Relaxed point defects in Sr2TiO4 (I4/mmm)

Each is one defect in a periodic cell, named by the atoms that it adds and removes. Nearby atoms may have rearranged, and its site needn't be the most stable one. Unless it was free, the lattice is the bulk crystal's, which may come from another functional.

Sc in place of one Ti atom (O36ScSr18Ti8, charge +1), loosely relaxed in r2SCAN:
63
Lattice="-5.8329 -5.8329 -6.2925 -5.8329 5.8329 -6.2925 5.8329 -5.8329 -6.2925" pbc="T T T"
O -5.832 -4.929 -16.984
O -3.893 -7.74 -14.626
O -3.842 -3.91 -14.581
Sr -5.832 -1.971 -14.456
Sr -1.948 -5.852 -14.421
Sr -5.831 -5.775 -14.444
Sr -1.965 -1.974 -14.44
O -1.942 -7.869 -12.575
O -3.873 -5.855 -12.618
O -5.832 -3.968 -12.624
Ti -3.888 -3.898 -12.609
O -1.942 -3.931 -12.594
Ti 0.001 -3.887 -12.565
O -7.747 -1.982 -12.612
O -3.918 -1.982 -12.611
O -5.832 -0.056 -12.632
Ti 0.001 -7.704 -12.479
O -9.648 -0.03 -12.515
O -2.018 -0.031 -12.512
O 0.001 -2.011 -12.374
O -0.001 -9.846 -11.914
Sr -1.973 -5.824 -10.751
Sr -9.58 -2.008 -10.785
Sr -2.082 -2.011 -10.785
Sr -5.834 -1.958 -10.733
O 0.001 -7.527 -10.586
O 0.002 -4.056 -10.614
O -3.867 -3.875 -10.618
O -7.7 -0.015 -10.581
O -3.965 -0.019 -10.58
O -5.834 -5.747 -8.381
O -1.969 -5.866 -8.293
O 1.969 -5.864 -8.293
O -1.939 -1.903 -8.334
O -1.988 1.922 -8.288
O -5.834 2.047 -8.267
Sr -3.858 -3.9 -8.156
Sr -0.002 -3.895 -8.165
Sr 3.861 -3.898 -8.155
O -5.832 -2.28 -8.167
Sr -3.885 -0.016 -8.127
Sr -3.868 3.857 -8.147
O 0.001 -1.921 -6.363
O -5.832 -0.052 -6.443
Ti -1.923 -5.846 -6.346
Ti 1.923 -5.846 -6.346
O -1.879 -3.897 -6.346
O 1.88 -3.897 -6.348
O -3.889 -2.037 -6.284
Ti -1.923 -1.938 -6.335
Ti 1.925 -1.938 -6.335
O -1.958 -0.022 -6.325
O -3.889 1.902 -6.3
Ti -1.943 1.935 -6.316
Sr 0.002 -3.917 -4.475
Sr -3.858 0.006 -4.46
Sr 0.001 -0.018 -4.496
Sr -3.624 -3.851 -4.439
Sr 3.623 -3.853 -4.439
O -1.893 -1.95 -4.332
O 1.896 -1.949 -4.332
O -1.966 1.956 -4.324
Sc 0 -0.069 -0.13

Sc in place of one Ti atom (O96ScSr48Ti23, charge -1), loosely relaxed in r2SCAN:
168
Lattice="-11.6657 7.7772 0 -11.6657 -7.7772 0 0 7.7772 12.585" pbc="T T T"
O -11.666 -5.749 -0.001
Ti -15.553 -3.89 -0.001
O -13.618 -3.869 -0.001
O -9.714 -3.869 -0.001
Ti -7.778 -3.89 -0.001
O -5.833 -3.888 0
O -19.424 -1.951 0
O -3.907 -1.951 0
O -15.557 -1.943 0
O -11.666 -1.926 -0.001
O -7.775 -1.943 0
O -21.303 0 0
Ti -19.435 0.001 0
O -17.478 0 0
Ti -15.556 0 0
O -13.611 0 -0.001
Ti -11.666 0.001 0
O -9.72 0 -0.001
Ti -7.775 0 0
O -5.853 0 0
Ti -3.896 0 0
O -2.029 0 0
Sc 0 0 0.001
O -15.557 1.944 -0.001
O -11.666 1.926 0
O -7.775 1.943 -0.001
O -19.424 1.952 -0.001
O -3.907 1.952 0
Ti -15.553 3.891 0
O -13.618 3.87 0.001
Ti -11.666 3.881 0.001
O -9.714 3.869 0.001
Ti -7.778 3.891 0
O -5.833 3.889 0
O -11.665 5.749 0
Sr -17.495 -1.939 1.824
Sr -13.604 -1.942 1.826
Sr -9.727 -1.943 1.826
Sr -5.836 -1.94 1.825
Sr -21.397 1.936 1.829
Sr -17.495 1.941 1.824
Sr -13.604 1.942 1.826
Sr -9.727 1.943 1.826
Sr -5.837 1.941 1.824
Sr -1.934 1.935 1.829
Sr -13.601 5.844 1.83
Sr -9.731 5.842 1.83
O -15.555 -3.886 1.995
O -7.776 -3.886 1.995
O -11.666 -3.848 2.003
O -19.401 0.001 2.003
O -15.542 0 1.998
O -11.665 0 2
O -7.79 0 1.998
O -3.931 0.001 2.003
O -11.666 3.85 2.005
O -15.555 3.886 1.996
O -7.776 3.887 1.996
O -11.665 7.777 2.109
O -13.614 -1.944 4.305
O -9.718 -1.944 4.306
O -17.499 1.947 4.304
O -13.614 1.945 4.305
O -9.717 1.944 4.305
O -5.833 1.947 4.304
O -21.377 1.954 4.308
O -1.955 1.954 4.308
O -17.498 5.831 4.304
O -13.62 5.824 4.308
O -9.711 5.825 4.308
O -5.833 5.831 4.304
Sr -11.666 -3.883 4.458
Sr -15.553 0 4.462
Sr -11.666 0 4.456
Sr -7.779 0 4.463
Sr -19.443 3.889 4.463
Sr -15.554 3.889 4.464
Sr -11.665 3.882 4.46
Sr -7.778 3.889 4.463
Sr -3.888 3.889 4.463
Sr -15.559 7.777 4.46
Sr -11.666 7.778 4.479
Sr -7.772 7.778 4.461
Ti -13.613 -1.946 6.293
O -11.666 -1.947 6.29
Ti -9.718 -1.946 6.293
O -13.612 0 6.291
O -9.72 0 6.292
O -5.833 0 6.292
O -19.44 1.944 6.295
Ti -17.499 1.946 6.292
O -15.557 1.944 6.29
Ti -13.613 1.947 6.293
O -11.666 1.947 6.289
Ti -9.718 1.947 6.293
O -7.775 1.944 6.29
Ti -5.833 1.946 6.292
O -3.891 1.944 6.295
O -21.387 3.889 6.292
O -17.499 3.889 6.292
O -13.61 3.889 6.292
O -9.721 3.889 6.292
O -5.833 3.889 6.292
O -1.944 3.889 6.292
O -19.441 5.834 6.29
Ti -17.499 5.832 6.292
O -15.557 5.834 6.294
Ti -13.613 5.831 6.291
O -11.666 5.831 6.295
Ti -9.718 5.831 6.291
O -7.775 5.834 6.294
Ti -5.833 5.832 6.292
O -3.891 5.834 6.29
O -13.612 7.778 6.293
O -9.72 7.778 6.293
O -5.833 7.778 6.292
Ti -13.613 9.724 6.291
O -11.666 9.725 6.294
Ti -9.718 9.724 6.291
Sr -15.559 0 8.125
Sr -11.666 0 8.105
Sr -7.772 0 8.124
Sr -19.444 3.89 8.122
Sr -15.554 3.889 8.121
Sr -11.665 3.895 8.125
Sr -7.778 3.888 8.121
Sr -3.888 3.889 8.121
Sr -15.553 7.778 8.122
Sr -11.666 7.778 8.128
Sr -7.779 7.778 8.121
Sr -11.665 11.66 8.126
O -17.498 1.947 8.281
O -5.833 1.947 8.281
O -13.62 1.954 8.276
O -9.712 1.953 8.276
O -21.377 5.825 8.277
O -17.499 5.831 8.281
O -13.614 5.833 8.279
O -9.717 5.834 8.279
O -5.833 5.831 8.281
O -1.954 5.824 8.277
O -13.614 9.722 8.279
O -9.718 9.722 8.279
O -11.665 0 10.476
O -15.556 3.892 10.589
O -11.666 3.928 10.58
O -7.775 3.892 10.589
O -19.401 7.777 10.582
O -15.541 7.778 10.587
O -11.665 7.778 10.584
O -7.79 7.778 10.586
O -3.931 7.777 10.582
O -11.666 11.627 10.582
O -15.555 11.664 10.59
O -7.775 11.664 10.59
Sr -13.6 1.934 10.755
Sr -9.731 1.936 10.755
Sr -21.397 5.841 10.755
Sr -17.495 5.838 10.76
Sr -13.604 5.835 10.758
Sr -9.728 5.834 10.758
Sr -5.836 5.838 10.76
Sr -1.935 5.843 10.755
Sr -17.495 9.717 10.76
Sr -13.604 9.72 10.758
Sr -9.728 9.721 10.758
Sr -5.836 9.717 10.76
Ti -11.666 3.897 12.583
